Relaxed structures from a DFT study of the gas-phase silylation MoO2Cl2 + SiH2Cl2 → MoO2(SiHCl2)Cl + HCl

They can include metastable forms and fragments. Learned potentials proposed many of the starting structures.

A free molecule (3 Cl, 1 H, 1 Mo, 2 O and 1 Si atoms, singlet), relaxed in ωB97X-D3(BJ):
8
pbc="F F F"
Mo 0.906 0.836 -0.485
Cl 1.449 -0.032 -2.484
Cl -0.001 -2.475 0.797
Si -0.838 -0.617 0.643
H -1.306 -0.183 1.972
Cl -2.425 -0.684 -0.641
O 2.092 0.849 0.683
O 0.123 2.306 -0.485
